Relaxed surfaces of TmAl3S6 (I422)

Miller indices refer to the conventional cell with roughly a = 6.9 Å, c = 17.7 Å. A slab's termination, or an adsorbate's site, needn't be the most stable one. Unless it was free, the lattice is the bulk crystal's, which may come from another functional.

A (001) slab (12 Al, 24 S and 4 Tm atoms), relaxed in r2SCAN with the first 22 atoms held:
40
Lattice="7.0672 0 0 0 7.0672 0 0 0 33.0187" pbc="T T F"
Al 3.534 0 12.08
Al 0 3.534 12.08
S 2.434 1.302 13.595
S 5.765 2.434 13.595
S 1.302 4.633 13.595
S 4.633 5.765 13.595
Tm 3.534 3.534 14.833
Al 3.534 0 15.035
Al 0 3.534 15.035
S 4.749 1.215 16.509
S 1.215 2.319 16.509
S 5.852 4.749 16.509
S 2.319 5.852 16.509
Al 3.534 0 17.984
Al 0 3.534 17.984
Tm 0 0 18.186
S 2.231 1.099 19.423
S 5.968 2.231 19.423
S 1.099 4.836 19.423
S 4.836 5.968 19.423
Al 3.534 0 20.939
Al 0 3.534 20.939
S 3.211 1.447 7.447
S 2.737 4.969 8.034
Al 3.178 6.995 8.988
Tm 4.003 2.936 9.284
Al 1.302 4.729 9.745
S 6.132 4.403 10.214
S 4.88 0.627 10.424
S 1.668 6.708 10.747
S 1.945 2.931 10.872
S 5.478 0.602 22.147
S 5.201 3.893 22.272
S 1.346 2.906 22.595
S 2.598 6.198 22.804
Al 4.836 5.872 23.274
Tm 0.469 0.597 23.735
Al 6.712 3.606 24.03
S 6.271 5.631 24.985
S 6.745 2.087 25.572

A (112) slab (18 Al, 36 S and 6 Tm atoms), relaxed in r2SCAN:
60
Lattice="9.9945 0 0 0 10.1716 0 0 0 28.3577" pbc="T T F"
S 8.221 9.252 7.976
S 5.865 2.312 8.305
S 7.646 5.942 8.401
Al 7.606 1.018 8.707
S 9.226 2.56 8.66
Al 7.367 3.776 9.022
Tm 9.769 7.567 8.965
S 2.293 8.413 9.644
Al 2.725 3.609 9.806
S 0.953 5.023 9.762
S 2.197 1.585 9.883
S 4.344 5.049 10.059
Al 2.583 6.389 10.536
Al 7.431 6.24 10.619
S 7.634 0.766 11.214
Tm 0.034 2.414 11.178
S 7.389 4.128 11.33
S 5.756 7.534 11.361
S 9.137 7.494 11.46
Al 2.462 8.984 11.884
Al 7.428 8.835 12.083
S 0.743 0.118 12.623
S 2.414 3.501 12.734
S 2.611 6.857 12.711
S 4.157 0.034 12.815
Tm 4.92 5.309 12.832
Al 2.448 1.327 13.381
Al 7.404 1.38 13.404
S 7.285 5.951 14.127
S 5.688 2.631 14.179
S 9.12 2.631 14.179
S 7.285 9.482 14.231
Al 2.448 3.934 14.976
Al 7.404 3.882 14.953
S 4.157 5.228 15.543
Tm 4.92 10.124 15.525
S 2.414 1.76 15.624
S 2.611 8.576 15.647
S 0.743 5.144 15.735
Al 7.428 6.597 16.275
Al 2.462 6.449 16.473
S 9.137 7.939 16.898
S 7.389 1.133 17.028
S 5.756 7.899 16.997
S 7.634 4.495 17.144
Tm 0.034 2.847 17.18
Al 7.431 9.193 17.739
Al 2.583 9.044 17.822
S 4.344 0.212 18.299
S 2.197 3.676 18.475
S 0.953 0.238 18.596
Al 2.725 1.653 18.552
S 2.293 7.02 18.713
Al 7.367 1.486 19.336
Tm 9.769 7.866 19.393
S 9.226 2.702 19.698
Al 7.606 4.244 19.651
S 7.646 9.491 19.956
S 5.865 2.95 20.053
S 8.221 6.181 20.382

A (101) slab (12 Al, 24 S and 4 Tm atoms), relaxed in r2SCAN with the first 15 atoms held:
40
Lattice="7.0672 0 0 -3.5336 9.5381 0 0 0 28.564" pbc="T T F"
S -2.434 7.304 11.931
S 2.231 1.001 12.002
Al 3.534 5.484 12.607
S 5.968 0.581 13.054
S 4.749 3.664 13.189
Al 3.534 8.229 13.702
S 1.215 3.255 14.214
S 2.434 6.339 14.35
Al 0 1.436 14.797
S -1.302 5.919 15.401
S -2.434 9.154 15.473
Al 0 4.175 15.889
Tm 3.534 4.362 15.964
S 5.852 2.355 16.471
S 1.302 8.735 16.524
S 1.749 6.04 7.698
S -1.424 8.604 8.585
Al 0.897 4.313 8.857
S 0.927 2.204 8.977
Al 0.122 7.034 9.005
S -1.101 5.201 9.512
Tm 3.666 6.905 9.558
S 4.737 1.998 9.842
Al 3.367 0.223 10.182
S 1.379 8.069 10.514
S 2.333 4.629 10.884
Tm -0.05 2.425 11.472
Al 3.525 2.742 11.537
Al -0.078 7.014 17.06
S 1.281 5.187 17.437
S 2.317 1.952 17.629
Tm 3.402 9.336 18.104
Al 3.621 0.19 18.169
S 4.557 4.725 18.352
S -1.268 8.009 18.688
Al 3.613 2.877 19.327
Al 2.814 5.552 19.554
S 4.999 1.137 19.675
S 2.488 7.65 19.792
S 2.414 3.869 20.877

A (215) slab (30 Al, 60 S and 10 Tm atoms), relaxed in r2SCAN with the first 40 atoms held:
100
Lattice="14.2601 0 0 -5.504 13.1551 0 0 0 28.4107" pbc="T T F"
Al 8.046 4.136 12.049
S 7.684 0.563 12.331
Tm 5.213 7.92 12.311
Al 0.96 1.259 12.445
S 1.122 4.857 12.367
S 4.708 10.636 12.61
S 13.186 2.132 12.723
Al 2.627 11.54 12.837
S 2.513 7.91 12.966
S -4.23 12.247 13.021
Al 9.797 8.665 13.229
Tm 5.545 2.004 13.363
S 4.832 5.03 13.39
S 7.677 9.424 13.464
Al 2.712 5.788 13.625
S 10.197 6.519 13.685
S 2.479 2.207 13.832
Al 9.882 2.914 14.016
S 7.7 3.558 14.176
S -0.577 12.583 14.198
Al 2.792 0.04 14.408
S 10.128 0.761 14.726
Tm -0.041 3.824 14.67
S -3.074 9.622 14.689
Al 4.463 10.318 14.804
S -0.545 6.539 14.969
S 2.429 11.19 15.082
Al -2.627 7.443 15.196
S 11.519 3.814 15.324
S 4.777 8.151 15.38
Al 4.544 4.569 15.587
S 13.838 0.933 15.748
Tm 9.047 11.063 15.722
S 2.423 5.328 15.823
Al 11.718 1.692 15.983
S 4.944 2.422 16.043
S 5.981 11.265 16.191
Al -0.876 11.973 16.375
S -3.058 12.616 16.535
S 8.43 8.486 16.557
S 2.619 0.039 7.667
S 9.221 10.476 7.979
S 0.961 12.848 8.633
S 11.201 7.034 8.686
Al -3.527 9.21 8.793
S -1.335 9.972 8.751
Al 4.316 0.131 8.883
S 3.79 11.185 8.963
Tm 1.447 10.193 9.095
S 1.147 7.474 9.291
Al -1.069 7.853 9.501
S -1.387 4.57 9.727
Tm -4.29 12.263 9.668
S 6.462 8.897 10.126
Al 5.53 10.902 10.175
S 1.242 1.794 10.277
S 4.169 6.458 10.323
S 7.348 12.168 10.686
Al 5.789 5.198 10.76
S 6.382 3.094 10.865
Al 0.748 12.769 10.907
Al -0.273 3.264 10.974
S 4.149 0.354 11.09
Tm 11.151 5.85 11.131
S 10.142 9.535 11.091
Al 7.953 10.069 11.292
S 7.683 6.233 11.392
Al 0.962 7.035 11.531
S 0.998 10.603 11.582
S 10.123 3.4 11.786
S -1.21 7.641 11.76
Al 6.843 3.377 16.755
Al 6.273 9.083 16.783
S 6.147 5.501 16.891
S -0.606 9.847 16.999
Tm 3.415 13.02 17.017
Al -0.695 6.296 17.177
S -0.33 4.071 17.493
S -2.744 7.101 17.475
S 8.5 2.383 17.605
S 0.665 12.942 17.759
Al 13.438 0.562 18.026
S 11.291 1.078 18.129
Al 1.606 4.771 18.289
S 8.556 11.454 18.333
S 2.962 10.287 18.446
S 1.079 6.974 18.494
Al 0.787 10.843 18.511
Tm 4.19 6.698 18.618
Al 8.35 8.946 18.782
S 3.516 4.232 19.022
S 6.109 8.689 18.984
Al -3.858 12.651 19.005
Tm -2.109 9.275 19.221
S 0.696 1.407 19.373
Al 2.123 8.769 19.935
S -2.169 11.743 19.882
S 9.865 8.622 20.242
S 0.247 9.805 20.503
S 3.496 7.474 20.926

A (112) slab (18 Al, 36 S and 6 Tm atoms), relaxed in r2SCAN with the first 24 atoms held:
60
Lattice="9.9945 0 0 0 10.1716 0 0 0 28.4523" pbc="T T F"
S 0.78 0.176 12.05
S 4.217 0.176 12.05
S 2.355 3.548 12.003
S 2.355 6.975 12.097
Al 2.499 1.46 12.774
Al 7.496 1.46 12.774
S 9.194 2.784 13.356
Tm 0 7.66 13.403
S 7.639 6.188 13.492
S 7.496 9.503 13.546
S 5.798 2.643 13.607
Al 2.499 4.034 14.226
Al 7.496 4.034 14.226
S 0.801 5.424 14.846
S 2.499 8.736 14.906
Tm 4.997 0.408 15.05
S 2.642 1.879 14.96
S 4.197 5.283 15.096
Al 2.499 6.608 15.678
Al 7.496 6.608 15.678
S 7.352 1.093 16.355
S 7.352 4.52 16.45
S 5.778 7.892 16.402
S 9.214 7.892 16.402
S 8.22 6.307 7.447
S 9.457 2.349 8.059
Al 8.904 4.412 8.273
S 3.132 1.713 8.806
S 1.245 4.962 9.127
S 2.788 8.64 9.09
Al 3.117 3.74 9.481
S 4.588 5.292 9.531
Tm 4.947 0.125 9.567
Al 7.824 6.619 9.596
Al 2.776 6.509 9.883
S 6.07 7.973 10.168
S 7.939 4.521 10.396
S 7.428 1.071 10.539
Tm 9.891 2.789 10.583
S 9.357 7.854 10.782
Al 2.421 9.03 11.253
Al 7.602 9.1 11.298
Al 2.603 9.1 17.199
Al 7.419 9.21 17.229
S 4.31 0.281 17.735
Tm 5.13 5.197 17.768
S 2.573 6.954 17.934
S 2.892 3.641 18.067
S 9.551 3.026 18.39
S 1.026 10.091 18.36
Al 7.72 1.689 18.547
Al 2.73 1.467 18.883
Tm 9.719 7.741 18.989
S 7.257 6.498 19.14
S 7.787 9.723 19.384
Al 8.271 4.559 19.464
S 6.395 3.226 19.566
Al 1.335 3.698 19.748
S 0.173 5.493 20.517
S 2.191 2.062 20.951
